Relaxed structures from a DFT study of Cu substituting for Ru at the coincidence interface of RuAl(110) with Si-terminated 3C-SiC(111)

They can include metastable forms and reference structures, such as a clean host or a free molecule. Learned potentials proposed many of the starting structures, and made any amorphous part.

A periodic cell (Al78C80CuRu77Si80), relaxed in r2SCAN with the first 66 atoms held:
316
Lattice="-8.9482 8.4365 0 -5.9655 -12.6547 0 -0.5415 -0.1772 22.9711" pbc="T T T"
Si -8.289 -10.577 20.204
Si -5.266 -9.76 20.234
Si -10.53 -8.459 20.198
Si -4.512 -6.818 20.2
Si -12.781 -6.377 20.186
Si -9.772 -5.571 20.23
Si -6.78 -4.674 20.187
Si -14.988 -4.277 20.176
Si -3.815 -3.89 20.176
Si -11.979 -3.455 20.225
Si -9.026 -2.583 20.207
Si -6.049 -1.75 20.206
Si -3.044 -0.958 20.249
Si -11.249 -0.465 20.199
Si -8.294 0.38 20.213
Si -5.274 1.254 20.211
Si -10.504 2.497 20.154
Si -7.533 3.328 20.23
Si -9.776 5.386 20.202
Si -7.515 -7.658 20.253
C -7.003 -9.369 20.807
C -9.242 -7.257 20.842
C -3.278 -5.556 20.793
C -11.516 -5.171 20.834
C -8.513 -4.281 20.769
C -5.529 -3.414 20.829
C -2.553 -2.675 20.818
C -10.742 -2.168 20.755
C -12.961 -0.067 20.777
C -10.011 0.809 20.804
C -7.011 1.589 20.839
C -9.258 3.713 20.79
C -6.299 4.602 20.774
C -8.579 6.693 20.828
C -6.235 -6.356 20.936
C -13.73 -3.068 20.883
C -7.768 -1.312 20.882
C -4.812 -0.457 20.858
C -1.851 0.372 20.894
C -4.04 2.533 20.858
Ru -6.372 -0.106 22.499
Ru -6.388 -4.475 22.636
Ru -15.377 -4.432 22.608
Ru -3.488 -0.151 22.619
Ru -9.481 -8.559 22.699
Ru -6.478 -8.618 22.744
Ru -3.326 -4.41 22.695
Ru -9.369 -4.341 22.678
Ru -9.439 -0.077 22.74
Al -11.008 1.851 22.734
Al -10.937 -6.439 22.801
Ru -12.351 -4.352 22.76
Al -4.968 -2.362 22.795
Al -2.024 -2.256 22.817
Al -10.909 -2.214 22.808
Al -7.884 -2.237 22.832
Al -7.847 1.945 22.787
Ru -6.439 4.141 22.818
Al -7.944 6.161 22.79
Al -7.885 -10.7 22.891
Al -7.975 -6.51 22.857
Al -4.991 -6.472 22.894
Al -13.923 -2.303 22.874
Ru -12.575 -0.149 22.872
Al -4.851 2.02 22.853
Ru -9.382 3.953 22.886
Al -7.373 -4.182 1.83
Al -4.381 -4.203 1.827
Ru -5.879 -2.085 1.838
Ru -8.9 2.176 1.826
Ru -8.887 6.323 1.835
Ru -5.905 -10.544 1.911
Al -10.319 -8.409 1.91
Al -7.416 -8.407 1.866
Ru -11.86 -6.303 1.896
Ru -8.897 -6.269 1.888
Ru -5.916 -6.3 1.932
Al -13.368 -4.202 1.889
Al -10.4 -4.169 1.909
Ru -11.873 -2.057 1.889
Ru -8.868 -2.083 1.858
Ru -2.932 -2.061 1.863
Al -10.327 0.02 1.91
Al -7.376 0.029 1.865
Al -4.421 0.022 1.852
Al -1.4 0.004 1.89
Ru -11.865 2.103 1.904
Ru -5.878 2.129 1.855
Ru -2.896 2.103 1.909
Al -4.477 -8.419 1.986
Al -7.353 4.247 1.99
Al -10.452 4.253 1.955
Ru -5.871 -4.186 3.939
Al -7.373 -10.535 4.033
Ru -8.866 -8.417 3.996
Ru -5.925 -8.418 4.023
Al -10.372 -6.298 4.011
Al -7.401 -6.293 4.016
Al -4.404 -6.313 4.042
Ru -14.847 -4.207 3.998
Ru -11.895 -4.193 3.976
Ru -8.877 -4.182 3.97
Ru -2.944 -4.194 4.007
Al -13.364 -2.076 4.035
Al -10.376 -2.077 3.999
Al -7.384 -2.08 3.989
Al -4.395 -2.075 4.007
Al -1.428 -2.09 4.003
Ru -11.86 0.034 4.018
Ru -8.874 0.034 3.986
Ru -5.896 0.023 3.964
Ru -2.91 0.016 3.992
Al -10.367 2.136 4.015
Al -7.413 2.137 3.978
Al -4.405 2.129 4.005
Ru -8.903 4.242 4.004
Ru -5.881 4.237 3.999
Al -7.408 6.338 3.995
Al -10.407 -4.193 6
Al -7.35 -4.185 5.996
Al -10.367 -8.41 6.082
Al -7.385 -8.419 6.117
Al -4.414 -8.405 6.117
Ru -11.886 -6.296 6.099
Ru -8.866 -6.266 6.129
Ru -5.907 -6.309 6.143
Al -13.367 -4.186 6.11
Al -4.416 -4.2 6.114
Ru -11.865 -2.068 6.136
Ru -8.895 -2.111 6.127
Ru -5.89 -2.095 6.104
Al -10.371 0.033 6.108
Al -7.394 0.019 6.084
Al -4.401 0.012 6.078
Al -1.42 0.012 6.12
Ru -8.892 2.148 6.144
Ru -5.924 2.129 6.085
Ru -2.904 2.111 6.108
Al -10.384 4.245 6.122
Al -7.403 4.244 6.072
Ru -8.888 6.346 6.144
Ru -5.894 -10.526 6.168
Ru -2.901 -2.095 6.157
Ru -11.858 2.152 6.157
Al -10.383 -6.351 8.146
Cu -8.897 -4.188 8.084
Al -7.377 -2.034 8.141
Al -4.432 2.134 8.102
Al -7.402 -10.55 8.248
Ru -8.878 -8.424 8.175
Ru -14.846 -4.226 8.248
Ru -11.782 -4.188 8.163
Ru -6.002 -4.241 8.195
Al -4.408 -2.125 8.239
Al -10.425 -1.998 8.225
Ru -5.865 0.019 8.167
Ru -2.929 -0.027 8.249
Ru -11.885 0.112 8.25
Ru -8.882 0.054 8.204
Al -7.377 2.134 8.246
Ru -8.87 4.273 8.239
Ru -5.937 4.25 8.163
Ru -5.889 -8.401 8.26
Al -7.385 -6.368 8.274
Al -4.438 -6.285 8.291
Ru -2.918 -4.186 8.278
Al -13.313 -2.074 8.275
Al -1.419 -2.089 8.339
Al -10.357 2.161 8.321
Al -7.387 6.382 8.281
Al -10.4 -8.392 10.12
Al -7.443 -8.507 10.203
Al -7.533 -4.195 10.192
Al -4.53 -4.204 10.152
Al -13.232 -4.117 10.174
Al -10.32 -4.084 10.204
Ru -8.867 -2.087 10.24
Al -7.307 0.025 10.205
Al -10.384 0.085 10.239
Al -10.259 4.216 10.228
Al -7.352 4.275 10.213
Al -4.42 -8.434 10.291
Ru -11.809 -6.289 10.349
Ru -9.033 -6.255 10.312
Ru -5.983 -2.123 10.268
Al -4.45 -0.144 10.289
Al -1.485 0.05 10.261
Ru -5.715 2.091 10.328
Ru -3.02 2.099 10.346
Ru -5.877 -10.543 10.364
Ru -11.806 -2.049 10.445
Ru -8.764 2.089 10.536
Ru -11.968 2.224 10.642
Ru -6.083 -6.285 10.798
Ru -8.818 6.548 10.781
Ru -2.897 -2.302 10.853
Si -10.402 2.405 12.529
Si -8.297 -10.54 12.603
Si -5.364 -9.772 12.584
Si -4.514 -6.827 12.603
Si -12.737 -6.392 12.556
Si -9.738 -5.528 12.562
Si -15.007 -4.2 12.623
Si -3.853 -3.781 12.647
Si -11.995 -3.301 12.611
Si -9.028 -2.522 12.598
Si -6.069 -1.652 12.583
Si -11.321 -0.582 12.634
Si -5.354 1.324 12.629
Si -7.616 3.245 12.617
Si -10.569 -8.503 12.681
Si -7.598 -7.58 12.652
Si -6.782 -4.627 12.678
Si -3.12 -0.778 12.706
Si -8.332 0.483 12.658
Si -9.811 5.432 12.666
C -3.282 -5.509 13.128
C -6.288 -6.353 13.198
C -11.505 -5.069 13.182
C -2.587 -2.522 13.215
C -8.523 6.715 13.173
C -7.072 -9.278 13.284
C -9.317 -7.216 13.298
C -8.523 -4.238 13.268
C -5.552 -3.369 13.291
C -13.75 -2.992 13.302
C -7.79 -1.246 13.275
C -4.84 -0.388 13.294
C -13.044 -0.074 13.271
C -1.82 0.421 13.289
C -10.079 0.742 13.306
C -9.322 3.758 13.298
C -6.35 4.57 13.255
C -10.726 -2.171 13.392
C -7.06 1.651 13.389
C -4.062 2.505 13.35
Si -3.3 -5.541 15.102
Si -11.516 -5.096 15.116
Si -8.539 6.703 15.133
Si -7.061 -9.299 15.172
Si -9.295 -7.213 15.183
Si -6.29 -6.372 15.153
Si -8.534 -4.246 15.157
Si -5.56 -3.394 15.169
Si -13.76 -2.989 15.172
Si -2.597 -2.55 15.161
Si -10.758 -2.157 15.22
Si -7.794 -1.277 15.166
Si -4.827 -0.419 15.18
Si -13.025 -0.059 15.157
Si -1.828 0.406 15.178
Si -10.045 0.775 15.176
Si -7.051 1.656 15.222
Si -4.06 2.504 15.214
Si -9.304 3.751 15.168
Si -6.32 4.589 15.153
C -5.038 -5.109 15.734
C -11.044 4.183 15.748
C -6.546 -10.996 15.796
C -8.777 -8.889 15.834
C -5.799 -8.055 15.792
C -11.037 -6.788 15.77
C -8.024 -5.949 15.774
C -13.263 -4.696 15.757
C -10.267 -3.862 15.811
C -7.285 -2.984 15.791
C -4.313 -2.128 15.785
C -12.51 -1.739 15.808
C -1.328 -1.31 15.76
C -9.517 -0.891 15.828
C -6.545 -0.034 15.836
C -3.555 0.805 15.825
C -11.781 1.218 15.766
C -8.804 2.062 15.801
C -5.801 2.92 15.824
C -8.053 5.015 15.773
Si -6.544 -10.999 17.685
Si -8.776 -8.887 17.713
Si -5.791 -8.065 17.697
Si -11.03 -6.793 17.672
Si -8.025 -5.957 17.684
Si -5.043 -5.118 17.651
Si -13.258 -4.692 17.663
Si -10.269 -3.855 17.7
Si -7.286 -2.992 17.68
Si -4.31 -2.149 17.685
Si -12.503 -1.738 17.692
Si -1.329 -1.321 17.679
Si -9.52 -0.887 17.695
Si -6.543 -0.033 17.71
Si -3.557 0.804 17.708
Si -11.769 1.21 17.663
Si -8.785 2.057 17.683
Si -5.796 2.923 17.697
Si -11.034 4.169 17.658
Si -8.044 5.005 17.676
C -8.274 -10.594 18.325
C -5.284 -9.768 18.32
C -10.515 -8.471 18.304
C -7.509 -7.631 18.34
C -4.549 -6.797 18.3
C -12.774 -6.379 18.292
C -9.767 -5.551 18.318
C -6.77 -4.695 18.286
C -15.003 -4.266 18.289
C -3.815 -3.848 18.276
C -12.014 -3.443 18.31
C -9.008 -2.583 18.313
C -6.037 -1.732 18.321
C -3.062 -0.899 18.337
C -11.254 -0.471 18.291
C -8.276 0.37 18.324
C -5.284 1.232 18.328
C -10.524 2.475 18.271
C -7.533 3.31 18.312
C -9.779 5.422 18.288

A periodic cell (Al78C80CuRu77Si80), relaxed in r2SCAN with the first 66 atoms held:
316
Lattice="-8.9482 8.4365 0 -5.9655 -12.6547 0 -0.5415 -0.1772 22.9711" pbc="T T T"
Si -8.289 -10.577 20.204
Si -5.266 -9.76 20.234
Si -10.53 -8.459 20.198
Si -4.512 -6.818 20.2
Si -12.781 -6.377 20.186
Si -9.772 -5.571 20.23
Si -6.78 -4.674 20.187
Si -14.988 -4.277 20.176
Si -3.815 -3.89 20.176
Si -11.979 -3.455 20.225
Si -9.026 -2.583 20.207
Si -6.049 -1.75 20.206
Si -3.044 -0.958 20.249
Si -11.249 -0.465 20.199
Si -8.294 0.38 20.213
Si -5.274 1.254 20.211
Si -10.504 2.497 20.154
Si -7.533 3.328 20.23
Si -9.776 5.386 20.202
Si -7.515 -7.658 20.253
C -7.003 -9.369 20.807
C -9.242 -7.257 20.842
C -3.278 -5.556 20.793
C -11.516 -5.171 20.834
C -8.513 -4.281 20.769
C -5.529 -3.414 20.829
C -2.553 -2.675 20.818
C -10.742 -2.168 20.755
C -12.961 -0.067 20.777
C -10.011 0.809 20.804
C -7.011 1.589 20.839
C -9.258 3.713 20.79
C -6.299 4.602 20.774
C -8.579 6.693 20.828
C -6.235 -6.356 20.936
C -13.73 -3.068 20.883
C -7.768 -1.312 20.882
C -4.812 -0.457 20.858
C -1.851 0.372 20.894
C -4.04 2.533 20.858
Ru -6.372 -0.106 22.499
Ru -6.388 -4.475 22.636
Ru -15.377 -4.432 22.608
Ru -3.488 -0.151 22.619
Ru -9.481 -8.559 22.699
Ru -6.478 -8.618 22.744
Ru -3.326 -4.41 22.695
Ru -9.369 -4.341 22.678
Ru -9.439 -0.077 22.74
Al -11.008 1.851 22.734
Al -10.937 -6.439 22.801
Ru -12.351 -4.352 22.76
Al -4.968 -2.362 22.795
Al -2.024 -2.256 22.817
Al -10.909 -2.214 22.808
Al -7.884 -2.237 22.832
Al -7.847 1.945 22.787
Ru -6.439 4.141 22.818
Al -7.944 6.161 22.79
Al -7.885 -10.7 22.891
Al -7.975 -6.51 22.857
Al -4.991 -6.472 22.894
Al -13.923 -2.303 22.874
Ru -12.575 -0.149 22.872
Al -4.851 2.02 22.853
Ru -9.382 3.953 22.886
Al -7.365 -4.182 1.822
Al -4.389 -4.204 1.837
Ru -5.88 -2.083 1.837
Al -4.424 0.023 1.849
Ru -8.901 2.185 1.819
Ru -8.886 6.323 1.836
Ru -5.905 -10.544 1.911
Al -10.325 -8.407 1.909
Al -7.415 -8.408 1.865
Ru -11.861 -6.302 1.896
Ru -8.899 -6.269 1.892
Ru -5.918 -6.302 1.931
Al -13.359 -4.201 1.899
Al -10.407 -4.167 1.91
Ru -11.873 -2.055 1.887
Ru -8.869 -2.083 1.86
Ru -2.936 -2.063 1.863
Al -10.333 0.022 1.911
Al -7.375 0.032 1.861
Al -1.404 0.002 1.879
Ru -11.867 2.101 1.908
Ru -5.88 2.134 1.857
Ru -2.897 2.1 1.907
Al -4.475 -8.419 1.991
Al -10.456 4.256 1.956
Al -7.35 4.252 1.993
Al -7.374 -10.533 4.035
Ru -8.868 -8.418 3.989
Ru -5.925 -8.421 4.026
Al -10.379 -6.295 4.016
Al -7.398 -6.3 4.016
Al -4.409 -6.312 4.04
Ru -14.861 -4.207 3.98
Ru -11.882 -4.19 4
Ru -8.862 -4.182 3.951
Ru -5.892 -4.185 3.963
Ru -2.95 -4.195 4.007
Al -13.361 -2.081 4.043
Al -10.383 -2.075 3.998
Al -7.385 -2.071 3.986
Al -4.4 -2.079 4.004
Al -1.434 -2.092 3.999
Ru -11.865 0.031 4.027
Ru -8.877 0.041 3.979
Ru -5.896 0.025 3.961
Ru -2.916 0.018 3.985
Al -10.372 2.137 4.016
Al -7.413 2.142 3.977
Al -4.412 2.133 4.005
Ru -8.903 4.244 4.003
Ru -5.885 4.247 4.006
Al -7.405 6.347 4.005
Al -10.343 -4.191 6.004
Al -10.37 -8.411 6.082
Al -7.389 -8.424 6.115
Al -4.412 -8.416 6.123
Ru -11.883 -6.257 6.146
Ru -8.873 -6.302 6.103
Ru -5.907 -6.307 6.146
Al -13.404 -4.188 6.059
Al -7.402 -4.187 6.061
Al -4.414 -4.199 6.118
Ru -8.903 -2.074 6.093
Ru -5.891 -2.095 6.099
Al -10.381 0.033 6.11
Al -7.392 0.024 6.075
Al -4.402 0.014 6.075
Al -1.428 0.014 6.108
Ru -8.893 2.15 6.146
Ru -5.927 2.133 6.081
Ru -2.911 2.111 6.106
Al -10.391 4.243 6.118
Al -7.406 4.256 6.072
Ru -8.9 6.347 6.142
Ru -5.897 -10.528 6.172
Ru -11.865 -2.107 6.18
Ru -2.906 -2.092 6.153
Ru -11.865 2.147 6.154
Cu -11.839 -4.175 8.139
Ru -8.964 -4.191 8.142
Al -7.419 -2.082 8.125
Al -4.442 2.127 8.098
Ru -8.88 -8.443 8.182
Al -10.331 -6.353 8.157
Ru -14.823 -4.221 8.23
Ru -5.952 -4.239 8.2
Al -4.401 -2.128 8.234
Al -10.36 -1.996 8.244
Ru -5.869 0.002 8.156
Ru -8.871 0.072 8.199
Al -7.361 2.141 8.247
Ru -8.88 4.252 8.235
Ru -5.936 4.27 8.156
Al -7.402 -10.545 8.25
Ru -5.911 -8.365 8.256
Al -7.439 -6.317 8.271
Al -4.425 -6.289 8.293
Ru -2.915 -4.189 8.275
Al -1.423 -2.092 8.339
Al -13.357 -2.026 8.28
Ru -2.925 -0.022 8.251
Ru -11.882 0.085 8.259
Al -10.371 2.152 8.321
Al -7.442 6.345 8.27
Al -10.442 -8.356 10.117
Al -7.439 -8.504 10.204
Al -7.528 -4.205 10.173
Al -4.52 -4.204 10.16
Al -13.294 -4.108 10.189
Al -10.288 -4.08 10.246
Al -10.387 0.078 10.234
Al -7.28 0.061 10.19
Al -10.267 4.211 10.226
Al -7.353 4.274 10.205
Al -4.438 -8.432 10.286
Ru -11.869 -6.208 10.287
Ru -5.996 -2.114 10.255
Ru -8.832 -2.041 10.299
Al -4.448 -0.145 10.278
Al -1.48 0.057 10.256
Ru -5.701 2.103 10.331
Ru -5.883 -10.542 10.366
Ru -9.044 -6.292 10.378
Ru -11.82 -2.089 10.437
Ru -3.033 2.115 10.351
Ru -8.771 2.089 10.534
Ru -11.964 2.208 10.646
Ru -8.832 6.507 10.738
Ru -6.082 -6.288 10.818
Ru -2.903 -2.291 10.841
Si -12.717 -6.392 12.533
Si -10.395 2.404 12.53
Si -8.29 -10.543 12.603
Si -5.364 -9.775 12.586
Si -4.504 -6.83 12.603
Si -9.746 -5.512 12.585
Si -15.003 -4.194 12.619
Si -3.848 -3.781 12.648
Si -11.995 -3.302 12.62
Si -9.036 -2.542 12.628
Si -6.069 -1.658 12.576
Si -11.31 -0.584 12.638
Si -5.35 1.322 12.627
Si -7.61 3.244 12.608
Si -10.56 -8.521 12.67
Si -7.585 -7.583 12.655
Si -6.783 -4.63 12.674
Si -3.119 -0.78 12.702
Si -8.332 0.478 12.654
Si -9.8 5.435 12.659
C -3.275 -5.51 13.129
C -6.28 -6.354 13.201
C -11.505 -5.065 13.197
C -2.58 -2.522 13.21
C -6.34 4.57 13.24
C -8.511 6.718 13.161
C -7.068 -9.279 13.289
C -9.316 -7.217 13.281
C -8.518 -4.244 13.289
C -5.551 -3.372 13.288
C -13.747 -2.992 13.309
C -7.791 -1.252 13.272
C -4.84 -0.392 13.291
C -13.037 -0.08 13.267
C -1.818 0.418 13.287
C -10.075 0.74 13.309
C -9.314 3.759 13.295
C -10.73 -2.173 13.402
C -7.058 1.648 13.383
C -4.055 2.497 13.353
Si -3.296 -5.541 15.102
Si -11.516 -5.095 15.123
Si -6.314 4.588 15.142
Si -8.533 6.703 15.126
Si -7.058 -9.301 15.174
Si -9.292 -7.213 15.179
Si -6.284 -6.372 15.152
Si -8.53 -4.249 15.17
Si -5.557 -3.395 15.167
Si -13.757 -2.991 15.177
Si -2.593 -2.551 15.159
Si -10.759 -2.157 15.23
Si -7.794 -1.28 15.168
Si -4.825 -0.422 15.176
Si -13.02 -0.062 15.158
Si -1.825 0.404 15.177
Si -10.041 0.775 15.178
Si -7.05 1.654 15.218
Si -4.057 2.501 15.213
Si -9.299 3.751 15.164
C -5.034 -5.109 15.734
C -11.04 4.182 15.747
C -6.545 -10.998 15.797
C -8.775 -8.889 15.831
C -5.795 -8.056 15.791
C -11.033 -6.789 15.767
C -8.02 -5.954 15.775
C -13.261 -4.697 15.762
C -10.265 -3.862 15.818
C -7.282 -2.984 15.794
C -4.309 -2.129 15.782
C -12.509 -1.74 15.813
C -1.323 -1.311 15.757
C -9.515 -0.892 15.831
C -6.544 -0.036 15.833
C -3.553 0.802 15.825
C -11.778 1.217 15.766
C -8.801 2.061 15.8
C -5.798 2.919 15.819
C -8.047 5.015 15.767
Si -6.543 -11 17.685
Si -8.775 -8.887 17.713
Si -5.789 -8.066 17.697
Si -11.028 -6.794 17.671
Si -8.023 -5.96 17.686
Si -5.04 -5.118 17.651
Si -13.257 -4.693 17.665
Si -10.268 -3.856 17.704
Si -7.284 -2.992 17.682
Si -4.308 -2.15 17.683
Si -12.502 -1.738 17.696
Si -1.326 -1.322 17.678
Si -9.518 -0.887 17.697
Si -6.542 -0.034 17.709
Si -3.556 0.802 17.707
Si -11.767 1.21 17.664
Si -8.783 2.057 17.682
Si -5.795 2.923 17.694
Si -11.031 4.169 17.657
Si -8.041 5.004 17.673
C -8.274 -10.594 18.324
C -5.284 -9.768 18.321
C -10.514 -8.472 18.303
C -7.508 -7.633 18.34
C -4.547 -6.798 18.3
C -12.772 -6.38 18.291
C -9.766 -5.552 18.318
C -6.768 -4.696 18.286
C -15.003 -4.266 18.29
C -3.812 -3.848 18.276
C -12.014 -3.443 18.312
C -9.006 -2.583 18.315
C -6.035 -1.731 18.321
C -3.06 -0.9 18.335
C -11.253 -0.471 18.292
C -8.274 0.37 18.324
C -5.283 1.232 18.327
C -10.522 2.475 18.27
C -7.531 3.31 18.311
C -9.776 5.421 18.287
